Relaxed structures from a DFT study of these cases:
- a 2-atom Bi cluster on monolayer MoS2
- a single Bi adatom on monolayer MoS2
- a 3-atom Bi cluster on monolayer MoS2
- a 4-atom Bi cluster on monolayer MoS2
- a 5-atom Bi cluster on monolayer MoS2
- a 6-atom Bi cluster on monolayer MoS2

They can include metastable forms and reference structures, such as a clean host or a free molecule. Learned potentials proposed many of the starting structures, and made any amorphous part.

A slab (BiMo16S32, net moment 3 μB), relaxed in r2SCAN+rVV10:
49
Lattice="12.6896 0 0 6.3448 10.9895 0 0 0 21.6" pbc="T T F"
S 1.587 0.916 2.002
S 4.757 0.914 1.997
S 7.931 0.915 1.997
S 11.104 0.914 1.997
S 3.171 3.665 1.999
S 6.345 3.666 1.997
S 9.517 3.665 1.996
S 12.691 3.666 2
S 4.758 6.409 2.002
S 7.93 6.411 2.002
S 11.106 6.409 2.002
S 14.274 6.407 1.999
S 6.345 9.158 2.001
S 9.517 9.159 2.002
S 12.687 9.158 1.997
S 15.865 9.159 1.996
Mo 4.76 2.747 3.549
Mo 11.102 2.746 3.55
Mo 14.276 8.244 3.548
Mo 0 0.001 3.556
Mo 3.173 0.001 3.559
Mo 6.345 0 3.552
Mo 9.517 0 3.553
Mo 1.586 2.749 3.558
Mo 7.931 2.748 3.552
Mo 3.171 5.494 3.558
Mo 6.345 5.494 3.558
Mo 9.518 5.494 3.556
Mo 12.691 5.494 3.561
Mo 4.758 8.242 3.556
Mo 7.931 8.242 3.558
Mo 11.104 8.242 3.557
S 1.585 0.917 5.115
S 4.762 0.917 5.111
S 7.931 0.917 5.108
S 11.102 0.916 5.11
S 3.175 3.662 5.112
S 6.345 3.66 5.111
S 9.516 3.661 5.11
S 12.687 3.66 5.113
S 4.758 6.411 5.115
S 7.932 6.41 5.113
S 11.102 6.411 5.115
S 14.277 6.415 5.112
S 6.344 9.159 5.112
S 9.518 9.157 5.113
S 12.692 9.159 5.11
S 15.86 9.159 5.11
Bi 14.277 4.579 8.077

A slab (BiMo16S32, net moment 3 μB), relaxed in PBEsol:
49
Lattice="12.5632 0 0 6.2816 10.8801 0 0 0 21.3849" pbc="T T F"
S 1.57 0.907 1.963
S 4.71 0.907 1.959
S 7.852 0.907 1.958
S 10.994 0.907 1.959
S 3.14 3.627 1.96
S 6.281 3.627 1.959
S 9.423 3.627 1.959
S 12.564 3.627 1.96
S 4.711 6.347 1.963
S 7.852 6.347 1.964
S 10.992 6.347 1.963
S 14.134 6.346 1.96
S 6.282 9.067 1.964
S 9.422 9.066 1.964
S 12.563 9.066 1.959
S 15.704 9.066 1.959
Mo 3.142 0.001 3.521
Mo 6.282 0 3.516
Mo 9.422 0 3.516
Mo 12.562 0.001 3.521
Mo 4.713 2.719 3.515
Mo 7.852 2.72 3.517
Mo 10.991 2.719 3.515
Mo 14.134 2.723 3.522
Mo 6.281 5.438 3.521
Mo 9.423 5.438 3.522
Mo 12.566 5.439 3.52
Mo 15.702 5.439 3.521
Mo 7.852 8.16 3.522
Mo 10.995 8.16 3.521
Mo 14.134 8.162 3.516
Mo 17.273 8.16 3.521
S 1.571 0.907 5.081
S 4.714 0.906 5.078
S 7.852 0.906 5.074
S 10.99 0.906 5.078
S 3.133 3.631 5.087
S 6.284 3.625 5.078
S 9.421 3.624 5.078
S 12.571 3.632 5.087
S 4.711 6.346 5.08
S 7.852 6.345 5.079
S 10.994 6.346 5.08
S 14.133 6.338 5.087
S 6.28 9.067 5.079
S 9.424 9.068 5.079
S 12.564 9.07 5.078
S 15.703 9.07 5.078
Bi 14.133 4.534 7.704

A slab (BiMo16S32, net moment 3 μB), relaxed in rev-vdW-DF2:
49
Lattice="12.6803 0 0 6.3402 10.9815 0 0 0 21.5842" pbc="T T F"
S 1.585 0.915 1.987
S 4.754 0.914 1.983
S 7.925 0.915 1.983
S 11.096 0.914 1.983
S 3.169 3.661 1.983
S 6.341 3.662 1.983
S 9.51 3.662 1.983
S 12.681 3.661 1.983
S 4.755 6.406 1.987
S 7.925 6.406 1.988
S 11.095 6.406 1.987
S 14.265 6.405 1.983
S 6.34 9.151 1.988
S 9.51 9.151 1.988
S 12.679 9.151 1.983
S 15.852 9.151 1.983
Mo 4.757 2.744 3.547
Mo 11.094 2.744 3.547
Mo 14.265 8.238 3.547
Mo 3.171 0.001 3.555
Mo 6.34 0 3.551
Mo 9.51 0 3.551
Mo 12.679 0.001 3.554
Mo 1.585 2.748 3.554
Mo 7.925 2.745 3.55
Mo 3.168 5.49 3.554
Mo 6.34 5.489 3.555
Mo 9.511 5.489 3.554
Mo 12.682 5.49 3.554
Mo 7.925 8.236 3.556
Mo 11.097 8.236 3.554
Mo 17.434 8.236 3.554
S 1.585 0.916 5.123
S 4.758 0.916 5.12
S 7.925 0.915 5.117
S 11.093 0.915 5.12
S 3.167 3.662 5.124
S 6.341 3.658 5.12
S 9.509 3.658 5.12
S 12.684 3.662 5.124
S 4.754 6.405 5.123
S 7.925 6.405 5.122
S 11.096 6.405 5.123
S 14.265 6.402 5.124
S 6.339 9.152 5.122
S 9.511 9.152 5.122
S 12.682 9.153 5.12
S 15.849 9.153 5.12
Bi 14.266 4.576 7.882

A slab (Bi2Mo16S32), relaxed in r2SCAN+rVV10:
50
Lattice="12.6896 0 0 6.3448 10.9895 0 0 0 21.6" pbc="T T F"
S 1.587 0.917 1.996
S 4.76 0.916 1.997
S 7.931 0.926 2.005
S 11.103 0.917 1.997
S 3.173 3.663 1.999
S 6.354 3.659 2.006
S 9.51 3.66 2.006
S 12.688 3.663 2
S 4.759 6.409 1.999
S 7.932 6.41 2.001
S 11.102 6.41 2.001
S 14.276 6.412 2.002
S 6.346 9.156 1.996
S 9.518 9.157 1.997
S 12.69 9.159 2.001
S 15.861 9.158 2
Mo 6.346 10.988 3.55
Mo 6.342 0.001 3.553
Mo 9.519 0 3.553
Mo 1.585 2.746 3.553
Mo 4.757 2.745 3.553
Mo 7.931 2.749 3.576
Mo 11.103 2.745 3.554
Mo 3.172 5.494 3.555
Mo 6.344 5.496 3.555
Mo 9.516 5.495 3.556
Mo 12.688 5.494 3.556
Mo 4.759 8.242 3.553
Mo 7.931 8.243 3.552
Mo 11.102 8.242 3.555
Mo 14.275 8.243 3.557
Mo 9.516 10.988 3.55
S 1.586 0.913 5.107
S 4.755 0.914 5.111
S 7.932 0.905 5.107
S 11.108 0.912 5.11
S 3.171 3.662 5.11
S 6.333 3.671 5.116
S 9.529 3.67 5.116
S 12.691 3.662 5.11
S 4.757 6.413 5.112
S 7.93 6.415 5.112
S 11.105 6.412 5.112
S 14.276 6.41 5.11
S 6.345 9.159 5.108
S 9.516 9.16 5.109
S 12.689 9.158 5.111
S 15.865 9.157 5.111
Bi 7.941 3.963 8.333
Bi 7.994 1.292 8.557

A slab (Bi2Mo16S32), relaxed in r2SCAN+rVV10:
50
Lattice="12.6896 0 0 6.3448 10.9895 0 0 0 21.6" pbc="T T F"
S 1.585 0.916 2.001
S 4.758 0.916 1.998
S 7.933 0.916 2
S 11.102 0.915 2.003
S 3.172 3.663 1.998
S 6.346 3.663 1.998
S 9.518 3.663 2
S 12.689 3.663 2.001
S 4.761 6.411 1.996
S 7.932 6.41 1.998
S 11.104 6.41 1.999
S 14.275 6.415 2.001
S 6.344 9.158 2
S 9.517 9.158 1.999
S 12.693 9.157 1.999
S 15.858 9.157 2.004
Mo 3.176 5.496 3.55
Mo -0.001 -0.001 3.557
Mo 3.173 -0.001 3.555
Mo 6.344 0.002 3.552
Mo 9.516 -0.001 3.558
Mo 1.586 2.748 3.556
Mo 4.759 2.747 3.554
Mo 7.931 2.748 3.554
Mo 11.102 2.747 3.558
Mo 6.346 5.494 3.553
Mo 9.516 5.494 3.554
Mo 12.688 5.495 3.555
Mo 4.759 8.239 3.553
Mo 7.931 8.241 3.555
Mo 11.103 8.242 3.553
Mo 14.273 8.244 3.565
S 1.587 0.916 5.111
S 4.759 0.917 5.111
S 7.93 0.917 5.114
S 11.104 0.916 5.115
S 3.174 3.665 5.11
S 6.345 3.664 5.11
S 9.516 3.664 5.112
S 12.69 3.664 5.114
S 4.761 6.408 5.111
S 7.931 6.409 5.11
S 11.102 6.41 5.114
S 14.278 6.405 5.106
S 6.345 9.156 5.111
S 9.517 9.158 5.111
S 12.682 9.166 5.108
S 15.867 9.159 5.116
Bi 14.289 9.438 8.363
Bi 13.619 6.845 8.498

A slab (Bi2Mo16S32), relaxed in r2SCAN+rVV10:
50
Lattice="12.6896 0 0 6.3448 10.9895 0 0 0 21.6" pbc="T T F"
S 1.587 0.917 1.996
S 4.758 0.915 2
S 7.93 0.915 2.001
S 11.103 0.915 1.997
S 3.173 3.664 1.998
S 6.344 3.664 1.999
S 9.517 3.662 1.996
S 12.69 3.665 1.998
S 4.758 6.411 2
S 7.931 6.413 1.997
S 11.105 6.413 2
S 14.276 6.412 2
S 6.348 9.155 2
S 9.514 9.155 2.005
S 12.688 9.157 2.003
S 15.862 9.157 2.002
Mo 0.003 0.002 3.549
Mo 9.519 5.493 3.55
Mo 3.169 0.002 3.554
Mo 6.344 0 3.558
Mo 9.518 0 3.556
Mo 1.586 2.749 3.553
Mo 4.758 2.748 3.555
Mo 7.931 2.748 3.555
Mo 11.104 2.748 3.553
Mo 3.172 5.495 3.555
Mo 6.345 5.494 3.554
Mo 12.691 5.495 3.555
Mo 4.759 8.242 3.556
Mo 7.93 8.239 3.564
Mo 11.103 8.241 3.559
Mo 14.276 8.241 3.558
S 1.585 0.919 5.111
S 4.757 0.917 5.112
S 7.932 0.917 5.111
S 11.105 0.917 5.109
S 3.171 3.663 5.111
S 6.345 3.663 5.112
S 9.518 3.663 5.11
S 12.69 3.663 5.109
S 4.758 6.41 5.115
S 7.935 6.401 5.106
S 11.104 6.408 5.113
S 14.276 6.409 5.113
S 6.341 9.162 5.108
S 9.518 9.161 5.116
S 12.69 9.159 5.115
S 15.863 9.159 5.114
Bi 8.973 7.792 8.429
Bi 6.308 8.095 8.427

A slab (Bi2Mo16S32), relaxed in r2SCAN+rVV10:
50
Lattice="12.6896 0 0 6.3448 10.9895 0 0 0 21.6" pbc="T T F"
S 1.583 0.915 2.002
S 4.758 0.916 1.999
S 7.932 0.916 2
S 11.107 0.915 2.004
S 3.171 3.662 1.999
S 6.345 3.662 2
S 9.519 3.662 2.001
S 12.689 3.662 2.001
S 4.758 6.41 1.997
S 7.932 6.41 1.999
S 11.103 6.41 1.999
S 14.275 6.411 1.998
S 6.345 9.163 2.001
S 9.518 9.159 1.998
S 12.689 9.158 1.998
S 15.86 9.159 1.996
Mo 0.001 0.002 3.566
Mo 3.173 -0.001 3.553
Mo 6.345 -0.001 3.555
Mo 1.586 2.748 3.556
Mo 4.758 2.747 3.556
Mo 7.932 2.747 3.557
Mo 11.104 2.748 3.558
Mo 3.171 5.495 3.554
Mo 6.345 5.495 3.555
Mo 9.518 5.495 3.556
Mo 12.69 5.496 3.554
Mo 7.933 8.243 3.553
Mo 11.105 8.242 3.553
Mo 14.275 8.242 3.553
Mo 17.444 8.242 3.551
Mo 15.861 10.988 3.554
S 1.593 0.921 5.113
S 4.76 0.915 5.112
S 7.93 0.914 5.112
S 11.098 0.918 5.116
S 3.173 3.665 5.113
S 6.345 3.664 5.111
S 9.516 3.664 5.114
S 12.69 3.667 5.115
S 4.757 6.412 5.108
S 7.931 6.411 5.109
S 11.104 6.411 5.111
S 14.275 6.412 5.11
S 6.344 9.151 5.107
S 9.519 9.156 5.112
S 12.69 9.157 5.11
S 15.86 9.155 5.11
Bi 12.8 1.26 8.277
Bi 6.452 9.599 8.638

A slab (Bi2Mo16S32), relaxed in PBEsol:
50
Lattice="12.5632 0 0 6.2816 10.8801 0 0 0 21.3849" pbc="T T F"
S 1.569 0.907 1.961
S 4.711 0.906 1.956
S 7.855 0.906 1.962
S 10.99 0.905 1.963
S 3.14 3.628 1.958
S 6.283 3.626 1.955
S 9.424 3.626 1.958
S 12.562 3.628 1.962
S 4.712 6.347 1.956
S 7.853 6.347 1.956
S 10.995 6.348 1.962
S 14.133 6.358 1.97
S 6.279 9.066 1.96
S 9.425 9.065 1.96
S 12.571 9.062 1.967
S 15.694 9.062 1.972
Mo 3.141 -0.001 3.517
Mo 6.281 0.003 3.515
Mo 9.422 0 3.525
Mo 1.571 2.721 3.519
Mo 4.713 2.72 3.515
Mo 7.853 2.722 3.516
Mo 10.991 2.72 3.52
Mo 3.146 5.442 3.515
Mo 6.284 5.438 3.514
Mo 9.421 5.439 3.516
Mo 12.561 5.44 3.521
Mo 4.711 8.155 3.517
Mo 7.852 8.159 3.516
Mo 10.993 8.161 3.52
Mo 14.13 8.162 3.545
Mo 6.281 10.879 3.52
S 1.571 0.906 5.075
S 4.71 0.91 5.076
S 7.85 0.911 5.082
S 10.995 0.908 5.081
S 3.144 3.627 5.075
S 6.282 3.628 5.074
S 9.42 3.628 5.077
S 12.563 3.624 5.079
S 4.718 6.342 5.079
S 7.851 6.344 5.074
S 10.989 6.343 5.083
S 14.133 6.334 5.083
S 6.283 9.064 5.076
S 9.419 9.067 5.078
S 12.552 9.083 5.084
S 15.713 9.071 5.094
Bi 14.184 9.318 8.11
Bi 13.582 6.742 8.279

A slab (Bi2Mo16S32), relaxed in rev-vdW-DF2:
50
Lattice="12.6803 0 0 6.3402 10.9815 0 0 0 21.5842" pbc="T T F"
S 1.584 0.915 1.987
S 4.754 0.915 1.981
S 7.928 0.915 1.984
S 11.094 0.914 1.987
S 3.169 3.661 1.983
S 6.341 3.66 1.981
S 9.512 3.66 1.983
S 12.68 3.661 1.986
S 4.757 6.406 1.98
S 7.926 6.407 1.982
S 11.096 6.407 1.984
S 14.265 6.414 1.989
S 12.686 9.147 1.986
S 15.843 9.148 1.992
S 6.339 9.151 1.986
S 9.511 9.15 1.985
Mo 6.34 0.002 3.547
Mo 4.756 2.746 3.549
Mo 7.926 2.747 3.549
Mo 3.175 5.492 3.548
Mo 6.342 5.49 3.549
Mo 9.509 5.49 3.549
Mo -0.001 -0.001 3.555
Mo 3.171 -0.001 3.552
Mo 9.509 0 3.556
Mo 1.585 2.746 3.553
Mo 11.094 2.745 3.554
Mo 12.679 5.491 3.553
Mo 4.755 8.232 3.551
Mo 7.925 8.235 3.552
Mo 11.095 8.236 3.552
Mo 14.263 8.238 3.57
S 1.586 0.915 5.12
S 4.756 0.917 5.12
S 7.923 0.918 5.122
S 11.096 0.916 5.124
S 3.173 3.661 5.119
S 6.341 3.661 5.118
S 9.508 3.662 5.12
S 12.68 3.66 5.122
S 4.759 6.402 5.121
S 7.925 6.403 5.119
S 11.092 6.403 5.123
S 14.266 6.396 5.119
S 6.34 9.149 5.121
S 9.509 9.151 5.122
S 12.67 9.164 5.12
S 15.858 9.154 5.129
Bi 14.302 9.416 8.312
Bi 13.645 6.828 8.449

A slab (Bi3Mo16S32, net moment 1 μB), relaxed in r2SCAN+rVV10:
51
Lattice="12.6896 0 0 6.3448 10.9895 0 0 0 21.6" pbc="T T F"
S 1.588 0.915 1.994
S 4.758 0.912 1.999
S 7.93 0.915 2.001
S 11.102 0.914 1.997
S 3.172 3.664 1.998
S 6.348 3.664 1.998
S 9.516 3.665 2
S 12.69 3.666 1.994
S 4.76 6.413 1.999
S 7.933 6.412 2.005
S 11.105 6.412 2.006
S 14.273 6.413 1.999
S 6.346 9.157 2.001
S 9.519 9.158 2.006
S 12.688 9.157 2.003
S 15.861 9.157 2.001
Mo 0 0.002 3.549
Mo 4.764 2.742 3.549
Mo 11.104 2.747 3.548
Mo 15.86 5.503 3.55
Mo 3.171 0.002 3.558
Mo 7.93 2.746 3.556
Mo 14.268 2.743 3.551
Mo 6.343 5.494 3.557
Mo 9.518 5.494 3.56
Mo 12.69 5.492 3.558
Mo 7.931 8.243 3.56
Mo 11.106 8.243 3.562
Mo 14.273 8.244 3.557
Mo 17.446 8.242 3.556
Mo 12.69 10.987 3.556
Mo 15.859 10.988 3.555
S 1.582 0.909 5.105
S 4.761 0.918 5.115
S 7.931 0.915 5.111
S 11.102 0.916 5.112
S 3.181 3.668 5.09
S 6.346 3.662 5.112
S 9.52 3.661 5.113
S 12.681 3.662 5.104
S 4.758 6.412 5.112
S 7.93 6.41 5.112
S 11.105 6.408 5.119
S 14.279 6.412 5.115
S 6.344 9.161 5.113
S 9.516 9.159 5.118
S 12.692 9.16 5.115
S 15.861 9.159 5.111
Bi 2.973 3.656 8.321
Bi 1.587 1.143 8.422
Bi 12.793 3.732 8.403

A slab (Bi3Mo16S32, net moment 1 μB), relaxed in r2SCAN+rVV10:
51
Lattice="12.6896 0 0 6.3448 10.9895 0 0 0 21.6" pbc="T T F"
S 1.591 0.912 1.999
S 4.762 0.918 1.996
S 7.932 0.917 2.002
S 11.104 0.916 2.002
S 3.173 3.663 1.999
S 6.344 3.664 2
S 9.515 3.661 1.996
S 12.689 3.67 1.999
S 4.758 6.41 2
S 7.931 6.411 2.003
S 11.103 6.412 1.999
S 14.28 6.412 1.996
S 6.342 9.157 1.996
S 9.518 9.157 1.999
S 12.69 9.158 2.001
S 15.863 9.158 2.002
Mo 1.585 2.747 3.545
Mo 6.344 0 3.555
Mo 9.515 -0.001 3.557
Mo 4.761 2.744 3.556
Mo 7.928 2.748 3.556
Mo 11.096 2.754 3.554
Mo 6.343 5.494 3.556
Mo 9.518 5.488 3.554
Mo 12.691 5.503 3.554
Mo 15.86 5.499 3.556
Mo 4.758 8.239 3.556
Mo 7.926 8.246 3.554
Mo 11.103 8.242 3.554
Mo 14.275 8.242 3.556
Mo 6.347 10.98 3.554
Mo 9.525 10.986 3.554
S 1.593 0.9 5.114
S 4.761 0.918 5.115
S 7.931 0.917 5.111
S 11.101 0.915 5.113
S 3.171 3.663 5.107
S 6.344 3.664 5.113
S 9.517 3.662 5.117
S 12.679 3.677 5.114
S 4.759 6.41 5.113
S 7.931 6.411 5.108
S 11.105 6.41 5.109
S 14.279 6.412 5.115
S 6.344 9.158 5.117
S 9.518 9.16 5.109
S 12.691 9.159 5.111
S 15.862 9.157 5.112
Bi 1.971 0.169 7.714
Bi 12.23 4.37 7.714
Bi 13.368 2.225 9.137

A slab (Bi3Mo16S32, net moment 1 μB), relaxed in r2SCAN+rVV10:
51
Lattice="12.6896 0 0 6.3448 10.9895 0 0 0 21.6" pbc="T T F"
S 1.589 0.917 1.997
S 4.758 0.917 1.999
S 7.933 0.918 1.992
S 11.103 0.916 1.998
S 3.174 3.664 2.004
S 6.345 3.663 2.006
S 9.514 3.664 1.999
S 12.691 3.666 1.999
S 4.759 6.41 2.005
S 7.93 6.41 2.001
S 11.102 6.409 2
S 14.275 6.41 2
S 6.345 9.155 1.998
S 9.516 9.158 1.999
S 12.688 9.157 1.996
S 15.864 9.158 1.991
Mo 6.347 0 3.548
Mo 14.278 8.245 3.549
Mo 6.351 10.986 3.55
Mo 3.172 -0.001 3.556
Mo 1.585 2.747 3.557
Mo 4.759 2.746 3.56
Mo 7.933 2.745 3.559
Mo 11.102 2.755 3.552
Mo 6.348 5.496 3.56
Mo 9.516 5.497 3.557
Mo 12.688 5.495 3.557
Mo 15.861 5.496 3.559
Mo 7.932 8.24 3.556
Mo 11.101 8.241 3.554
Mo 17.447 8.245 3.556
Mo 15.857 10.985 3.552
S 1.587 0.915 5.113
S 4.761 0.912 5.114
S 7.923 0.913 5.107
S 11.111 0.919 5.093
S 3.171 3.663 5.114
S 6.345 3.661 5.119
S 9.519 3.664 5.117
S 12.69 3.665 5.114
S 4.757 6.412 5.117
S 7.933 6.412 5.116
S 11.102 6.412 5.113
S 14.275 6.415 5.114
S 6.347 9.16 5.114
S 9.518 9.158 5.112
S 12.688 9.157 5.112
S 15.858 9.152 5.107
Bi 10.906 0.922 8.361
Bi 8.045 1.143 8.437
Bi 15.748 9.469 8.46

A slab (Bi3Mo16S32, net moment 1 μB), relaxed in r2SCAN+rVV10:
51
Lattice="12.6896 0 0 6.3448 10.9895 0 0 0 21.6" pbc="T T F"
S 1.591 0.914 1.998
S 4.761 0.918 1.996
S 7.932 0.917 2.001
S 11.104 0.917 2
S 3.169 3.661 2
S 6.343 3.663 2
S 9.515 3.661 1.995
S 12.69 3.669 1.998
S 4.758 6.409 2
S 7.929 6.41 2
S 11.102 6.412 1.996
S 14.279 6.412 1.996
S 6.342 9.157 1.995
S 9.517 9.156 1.996
S 12.691 9.159 1.997
S 15.863 9.158 2.001
Mo 14.273 2.746 3.549
Mo 6.345 0 3.555
Mo 9.517 0 3.557
Mo 4.762 2.744 3.557
Mo 7.929 2.749 3.556
Mo 11.099 2.755 3.553
Mo 6.343 5.494 3.557
Mo 9.517 5.491 3.553
Mo 12.692 5.503 3.554
Mo 15.861 5.499 3.557
Mo 4.759 8.239 3.556
Mo 7.927 8.244 3.553
Mo 11.107 8.244 3.551
Mo 14.276 8.242 3.555
Mo 6.349 10.981 3.553
Mo 9.526 10.987 3.554
S 1.59 0.898 5.118
S 4.761 0.917 5.115
S 7.93 0.916 5.112
S 11.102 0.915 5.113
S 3.17 3.662 5.109
S 6.344 3.664 5.115
S 9.517 3.663 5.116
S 12.676 3.675 5.118
S 4.759 6.409 5.115
S 7.931 6.411 5.11
S 11.104 6.413 5.108
S 14.277 6.412 5.115
S 6.344 9.158 5.116
S 9.52 9.157 5.108
S 12.691 9.159 5.112
S 15.862 9.157 5.112
Bi 1.937 0.161 7.743
Bi 12.205 4.348 7.744
Bi 13.328 2.203 9.182

A slab (Bi3Mo16S32, net moment 1 μB), relaxed in PBEsol:
51
Lattice="12.5632 0 0 6.2816 10.8801 0 0 0 21.3849" pbc="T T F"
S 1.569 0.907 1.962
S 4.71 0.906 1.957
S 7.859 0.901 1.958
S 10.988 0.905 1.975
S 3.139 3.626 1.964
S 6.279 3.626 1.953
S 9.429 3.627 1.952
S 12.56 3.625 1.967
S 4.71 6.349 1.961
S 7.852 6.348 1.956
S 10.995 6.347 1.959
S 14.134 6.348 1.963
S 6.28 9.067 1.961
S 9.423 9.067 1.959
S 12.565 9.065 1.958
S 15.705 9.073 1.964
Mo 3.14 0 3.519
Mo 1.57 2.718 3.524
Mo 4.714 2.718 3.518
Mo 7.855 2.725 3.504
Mo 10.986 2.725 3.527
Mo 3.142 5.441 3.521
Mo 6.284 5.439 3.515
Mo 9.421 5.441 3.513
Mo 12.562 5.442 3.522
Mo 7.854 8.159 3.517
Mo 10.993 8.159 3.516
Mo 14.135 8.164 3.522
Mo 17.274 8.161 3.519
Mo 6.286 10.875 3.522
Mo 12.561 10.878 3.512
Mo 15.701 10.874 3.535
S 1.574 0.905 5.082
S 4.711 0.904 5.078
S 7.838 0.916 5.078
S 11.002 0.907 5.087
S 3.144 3.627 5.078
S 6.291 3.622 5.077
S 9.409 3.63 5.08
S 12.563 3.63 5.082
S 4.715 6.344 5.077
S 7.853 6.347 5.075
S 10.989 6.347 5.076
S 14.134 6.348 5.081
S 6.287 9.063 5.082
S 9.423 9.065 5.075
S 12.565 9.07 5.084
S 15.696 9.06 5.094
Bi 7.994 2.077 8.067
Bi 14.369 9.983 8.062
Bi 10.482 0.647 8.276

A slab (Bi3Mo16S32, net moment 1 μB), relaxed in rev-vdW-DF2:
51
Lattice="12.6803 0 0 6.3402 10.9815 0 0 0 21.5842" pbc="T T F"
S 1.585 0.916 1.987
S 4.752 0.915 1.982
S 7.929 0.911 1.976
S 11.094 0.914 1.991
S 3.168 3.66 1.99
S 6.336 3.661 1.978
S 9.515 3.663 1.975
S 12.68 3.66 1.99
S 4.754 6.406 1.987
S 7.924 6.407 1.982
S 11.098 6.406 1.984
S 14.266 6.406 1.989
S 12.681 9.149 1.981
S 6.34 9.15 1.985
S 9.511 9.151 1.985
S 15.852 9.154 1.983
Mo 7.928 2.75 3.536
Mo 9.509 5.492 3.547
Mo 12.678 10.98 3.544
Mo 3.169 0 3.554
Mo 1.584 2.744 3.559
Mo 4.757 2.743 3.553
Mo 11.09 2.75 3.554
Mo 3.171 5.492 3.557
Mo 6.343 5.49 3.55
Mo 12.679 5.492 3.557
Mo 7.927 8.234 3.552
Mo 11.096 8.235 3.551
Mo 14.268 8.241 3.554
Mo 17.435 8.238 3.551
Mo 6.344 10.977 3.553
Mo 15.848 10.975 3.558
S 1.586 0.912 5.126
S 4.756 0.912 5.123
S 7.913 0.923 5.112
S 11.101 0.916 5.12
S 3.173 3.66 5.123
S 6.349 3.655 5.119
S 9.501 3.663 5.119
S 12.677 3.662 5.126
S 4.759 6.405 5.122
S 7.927 6.405 5.121
S 11.092 6.406 5.121
S 14.266 6.408 5.126
S 6.344 9.149 5.124
S 15.846 9.147 5.13
S 9.511 9.15 5.12
S 12.682 9.155 5.125
Bi 7.884 2.032 8.203
Bi 14.582 10.024 8.216
Bi 10.511 0.808 8.406

A slab (Bi3Mo16S32, net moment 1 μB), relaxed in PBEsol:
51
Lattice="12.5632 0 0 6.2816 10.8801 0 0 0 21.3849" pbc="T T F"
S 1.576 0.904 1.956
S 4.714 0.909 1.956
S 7.851 0.908 1.963
S 10.992 0.906 1.958
S 3.141 3.627 1.963
S 6.28 3.628 1.964
S 9.418 3.627 1.956
S 12.564 3.633 1.956
S 4.711 6.345 1.964
S 7.852 6.347 1.967
S 10.99 6.348 1.961
S 14.137 6.348 1.956
S 6.279 9.063 1.956
S 9.423 9.064 1.961
S 12.563 9.066 1.963
S 15.705 9.065 1.964
Mo 3.149 -0.001 3.516
Mo 6.28 0.001 3.521
Mo 4.714 2.716 3.523
Mo 7.851 2.722 3.521
Mo 10.988 2.728 3.512
Mo 14.132 2.719 3.513
Mo 6.28 5.439 3.524
Mo 9.424 5.434 3.522
Mo 12.566 5.447 3.516
Mo 15.701 5.444 3.523
Mo 4.712 8.158 3.522
Mo 7.848 8.164 3.522
Mo 10.995 8.161 3.522
Mo 14.133 8.158 3.521
Mo 6.285 10.872 3.512
Mo 15.702 10.879 3.519
S 1.573 0.889 5.073
S 4.709 0.907 5.085
S 7.851 0.907 5.078
S 10.992 0.906 5.075
S 3.139 3.625 5.077
S 6.282 3.627 5.083
S 9.428 3.624 5.087
S 12.549 3.638 5.074
S 4.711 6.347 5.083
S 7.853 6.348 5.079
S 10.998 6.343 5.081
S 14.132 6.345 5.085
S 6.282 9.073 5.087
S 9.422 9.073 5.081
S 12.565 9.068 5.08
S 15.704 9.066 5.078
Bi 1.92 0.125 7.664
Bi 12.051 4.328 7.665
Bi 13.18 2.176 9.085

A slab (Bi3Mo16S32, net moment 1 μB), relaxed in rev-vdW-DF2:
51
Lattice="12.6803 0 0 6.3402 10.9815 0 0 0 21.5842" pbc="T T F"
S 1.589 0.911 1.981
S 4.758 0.918 1.98
S 7.926 0.916 1.987
S 11.097 0.916 1.986
S 3.171 3.661 1.986
S 6.338 3.661 1.988
S 9.508 3.658 1.98
S 12.678 3.666 1.981
S 4.755 6.404 1.988
S 7.924 6.405 1.988
S 11.094 6.407 1.982
S 14.27 6.407 1.98
S 9.511 9.149 1.982
S 6.337 9.15 1.98
S 12.681 9.152 1.984
S 15.852 9.151 1.987
Mo 1.584 2.745 3.544
Mo 12.684 5.499 3.549
Mo 9.519 10.98 3.549
Mo 6.339 0 3.553
Mo 9.509 -0.001 3.554
Mo 4.758 2.741 3.556
Mo 7.923 2.747 3.554
Mo 11.09 2.753 3.55
Mo 6.339 5.49 3.557
Mo 9.511 5.485 3.551
Mo 15.848 5.495 3.556
Mo 4.755 8.233 3.554
Mo 7.921 8.239 3.551
Mo 11.098 8.238 3.55
Mo 14.265 8.235 3.553
Mo 6.344 10.972 3.55
S 1.591 0.901 5.119
S 4.755 0.915 5.126
S 7.924 0.916 5.122
S 11.093 0.914 5.122
S 3.166 3.658 5.12
S 6.34 3.661 5.126
S 9.511 3.66 5.128
S 12.671 3.673 5.12
S 4.755 6.406 5.126
S 7.927 6.407 5.121
S 11.098 6.406 5.118
S 14.265 6.406 5.126
S 6.34 9.152 5.128
S 9.512 9.153 5.118
S 12.682 9.152 5.122
S 15.85 9.15 5.122
Bi 1.94 0.125 7.763
Bi 12.165 4.371 7.764
Bi 13.303 2.196 9.198
